Relaxed structures: Cmce LaOS(110) on P42/mnm SnO2(101)

2 cells of LaOS(110) on 3 of SnO2(101), with [001] along [10-1]; the film is strained by −1.4% and −3.2% in the plane and +2.2% along its normal. The learned potential PET-MAD placed the film on the substrate, for up to three pairs of terminations. DFT then relaxed up to 6 Å on each side of the interface, with the rest of the substrate held and the rest of the film rigid, and the same atoms of each slab alone.

The interface (28 La, 112 O, 28 S and 42 Sn atoms), relaxed in r2SCAN+rVV10:
210
Lattice="0 5.7317 0 -14.2559 0 0 0 0 51.2" pbc="T T F"
O -13.379 0.989 6.698
O -8.627 0.989 6.698
O -3.876 0.989 6.698
O -12.761 3.851 6.697
O -8.009 3.851 6.697
O -3.257 3.851 6.697
Sn -12.061 2.227 7.57
Sn -7.309 2.227 7.57
Sn -2.557 2.227 7.57
Sn -14.074 5.092 7.571
Sn -9.322 5.092 7.571
Sn -4.57 5.092 7.571
O -10.97 0.513 8.269
O -6.218 0.513 8.269
O -1.466 0.513 8.269
O -10.415 3.379 8.271
O -5.663 3.379 8.271
O -0.911 3.379 8.271
O -12.801 2.027 9.451
O -8.049 2.027 9.451
O -3.297 2.027 9.451
O -13.335 4.892 9.453
O -8.584 4.892 9.453
O -3.832 4.892 9.453
Sn -11.848 0.357 10.177
Sn -7.097 0.357 10.177
Sn -2.345 0.357 10.177
Sn -9.536 3.222 10.178
Sn -4.784 3.222 10.178
Sn -0.032 3.222 10.178
O -10.431 1.568 10.998
O -5.679 1.568 10.998
O -0.927 1.568 10.998
O -10.956 4.433 10.996
O -6.204 4.433 10.996
O -1.452 4.433 10.996
O -12.803 0.232 12.026
O -8.052 0.232 12.026
O -3.299 0.232 12.026
O -13.332 3.098 12.026
O -8.58 3.098 12.026
O -3.828 3.098 12.026
Sn -9.504 1.436 12.838
Sn -4.752 1.436 12.838
Sn 0 1.436 12.838
Sn -11.88 4.302 12.838
Sn -7.128 4.302 12.838
Sn -2.376 4.302 12.838
O -10.956 2.64 13.65
O -6.204 2.64 13.65
O -1.452 2.64 13.65
O -10.427 5.506 13.65
O -5.676 5.506 13.65
O -0.923 5.506 13.65
O -13.332 1.306 14.683
O -8.58 1.306 14.683
O -3.828 1.306 14.683
O -12.803 4.172 14.683
O -8.052 4.172 14.683
O -3.299 4.172 14.683
Sn -11.88 2.51 15.495
Sn -7.128 2.51 15.495
Sn -2.376 2.51 15.495
Sn -9.504 5.376 15.495
Sn -4.752 5.376 15.495
Sn 0 5.376 15.495
O -10.956 0.848 16.307
O -6.204 0.848 16.307
O -1.452 0.848 16.307
O -10.427 3.714 16.307
O -5.676 3.714 16.307
O -0.923 3.714 16.307
O -12.803 2.38 17.34
O -8.052 2.38 17.34
O -3.299 2.38 17.34
O -13.332 5.246 17.34
O -8.58 5.246 17.34
O -3.828 5.246 17.34
Sn -11.88 0.718 18.152
Sn -7.128 0.718 18.152
Sn -2.376 0.718 18.152
Sn -9.504 3.584 18.152
Sn -4.752 3.584 18.152
Sn 0 3.584 18.152
O -10.427 1.922 18.964
O -5.676 1.922 18.964
O -0.923 1.922 18.964
O -10.956 4.788 18.964
O -6.204 4.788 18.964
O -1.452 4.788 18.964
O -12.797 0.573 19.997
O -8.043 0.587 20.004
O -3.31 0.593 19.979
O -13.319 3.451 19.989
O -8.581 3.455 20.012
O -3.829 3.47 19.981
Sn -14.218 1.79 20.787
Sn -9.474 1.807 20.83
Sn -4.737 1.833 20.784
Sn -11.908 4.644 20.835
Sn -7.15 4.641 20.827
Sn -2.382 4.655 20.764
O -10.402 0.103 21.522
O -5.667 0.144 21.503
O -0.954 0.146 21.523
O -10.972 2.984 21.645
O -1.405 3.019 21.556
O -6.165 3.018 21.676
O -3.784 1.684 22.618
O -3.222 4.513 22.641
O -13.393 1.624 22.675
O -8.515 1.623 22.706
O -12.857 4.528 22.744
O -7.975 4.526 22.744
Sn -9.573 5.658 23.345
Sn -4.758 5.687 23.256
Sn -2.194 2.822 23.414
Sn -0.249 5.705 23.398
Sn -11.836 2.78 23.522
Sn -6.904 2.808 23.623
O -10.963 1.092 24.216
O -1.637 1.151 24.282
O -10.499 4.148 24.303
O -5.4 4.129 24.32
O -5.943 1.14 24.37
O -1 4.133 24.363
S -13.128 2.132 25.742
S -8.188 3.157 25.746
La -11.806 5.275 26.16
La -5.292 5.378 26.478
O -3.626 0.979 27.115
O -10.387 0.873 27.22
O -3.682 4.038 27.244
S -6.93 2.623 27.338
S -13.924 3.234 27.285
O -10.592 3.939 27.384
La -1.926 5.35 27.841
La -8.876 5.236 28.122
S -13.356 0.392 28.939
La -11.094 2.366 28.851
La -3.95 2.461 28.861
S -6.179 0.326 29.181
O -2.324 0.988 29.776
O -2.222 3.885 29.791
O -9.425 0.949 29.888
O -9.397 3.822 29.935
S -12.813 4.661 30.354
S -5.61 4.533 30.491
La -0.654 2.397 30.706
La -7.793 2.391 30.77
La -9.945 5.276 31.685
La -2.817 5.276 31.685
S -12.105 1.679 31.893
S -4.977 1.679 31.893
O -8.289 0.98 32.558
O -1.161 0.98 32.558
O -8.254 3.84 32.618
O -1.126 3.84 32.618
S -11.569 3.146 33.279
S -4.441 3.146 33.279
La -13.726 5.279 33.49
La -6.598 5.279 33.49
La -8.749 2.423 34.445
La -1.621 2.423 34.445
S -10.96 0.294 34.681
S -3.832 0.294 34.681
O -14.223 0.974 35.321
O -7.096 0.974 35.321
O -14.182 3.846 35.381
O -7.054 3.846 35.381
S -10.316 4.534 36.019
S -3.188 4.534 36.019
La -12.527 2.4 36.254
La -5.399 2.4 36.254
La -7.55 5.276 37.21
La -0.422 5.276 37.21
S -9.71 1.679 37.418
S -2.582 1.679 37.418
O -13.022 0.98 38.083
O -5.894 0.98 38.083
O -12.986 3.84 38.144
O -5.858 3.84 38.144
S -9.173 3.146 38.804
S -2.045 3.146 38.804
La -11.331 5.279 39.015
La -4.203 5.279 39.015
La -13.49 2.411 39.963
La -6.362 2.411 39.963
S -8.53 0.295 40.181
S -1.402 0.295 40.181
O -11.87 0.951 40.826
O -4.742 0.951 40.826
O -11.822 3.836 40.888
O -4.694 3.836 40.888
S -7.94 4.562 41.566
S -0.812 4.562 41.566
La -10.156 2.39 41.773
La -3.028 2.39 41.773
La -12.292 5.216 42.718
La -5.164 5.216 42.718
S -7.268 1.79 43.072
S -0.14 1.79 43.072
O -10.594 0.874 43.443
O -3.466 0.874 43.443
O -10.501 3.905 43.516
O -3.373 3.905 43.516
La -9.046 5.293 44.219
La -1.919 5.293 44.219
S -14.019 3.201 44.593
S -6.891 3.201 44.593

The strained slab of Cmce LaOS(110) alone (28 La, 28 O and 28 S atoms), relaxed in r2SCAN+rVV10:
84
Lattice="0 5.7317 0 -14.2559 0 0 0 0 32" pbc="T T F"
S -7.288 1.595 6.73
S -0.159 1.595 6.73
La -12.227 5.28 7.086
La -5.099 5.282 7.085
O -10.769 0.931 7.821
O -3.641 0.932 7.82
O -10.689 3.964 7.885
O -3.561 3.966 7.885
S -14.033 3.041 8.218
S -6.905 3.042 8.217
La -8.998 5.349 8.64
La -1.87 5.351 8.64
La -11.133 2.448 9.561
La -4.005 2.449 9.561
S -13.333 0.282 9.773
S -6.204 0.282 9.772
O -9.473 0.998 10.471
O -2.345 0.998 10.471
O -9.424 3.884 10.529
O -2.296 3.885 10.529
S -12.767 4.556 11.154
S -5.639 4.557 11.154
La -7.804 2.42 11.387
La -0.676 2.421 11.387
La -9.958 5.288 12.344
La -2.83 5.288 12.344
S -12.118 1.692 12.552
S -4.99 1.692 12.552
O -8.302 0.993 13.218
O -1.174 0.993 13.218
O -8.266 3.853 13.278
O -1.139 3.853 13.278
S -11.581 3.159 13.938
S -4.453 3.159 13.938
La -13.739 5.291 14.15
La -6.611 5.291 14.15
La -8.762 2.436 15.105
La -1.634 2.436 15.105
S -10.973 0.307 15.341
S -3.845 0.307 15.341
O -14.236 0.987 15.98
O -7.108 0.987 15.98
O -14.195 3.859 16.041
O -7.067 3.859 16.041
S -10.328 4.547 16.679
S -3.2 4.547 16.679
La -12.539 2.412 16.913
La -5.411 2.412 16.913
La -7.562 5.288 17.869
La -0.434 5.288 17.869
S -9.722 1.692 18.078
S -2.594 1.692 18.078
O -13.034 0.993 18.743
O -5.906 0.993 18.743
O -12.999 3.853 18.803
O -5.871 3.853 18.803
S -9.186 3.159 19.464
S -2.058 3.159 19.464
La -11.344 5.291 19.675
La -4.216 5.291 19.675
La -13.503 2.424 20.622
La -6.375 2.424 20.622
S -8.542 0.307 20.841
S -1.414 0.307 20.841
O -11.883 0.964 21.485
O -4.755 0.964 21.485
O -11.835 3.849 21.548
O -4.707 3.849 21.548
S -7.952 4.574 22.225
S -0.824 4.574 22.225
La -10.168 2.403 22.433
La -3.04 2.403 22.433
La -12.304 5.229 23.378
La -5.176 5.229 23.378
S -7.281 1.802 23.732
S -0.153 1.802 23.732
O -10.607 0.887 24.102
O -3.479 0.887 24.102
O -10.513 3.917 24.175
O -3.385 3.917 24.175
La -9.059 5.306 24.879
La -1.931 5.306 24.879
S -14.031 3.213 25.253
S -6.904 3.213 25.253
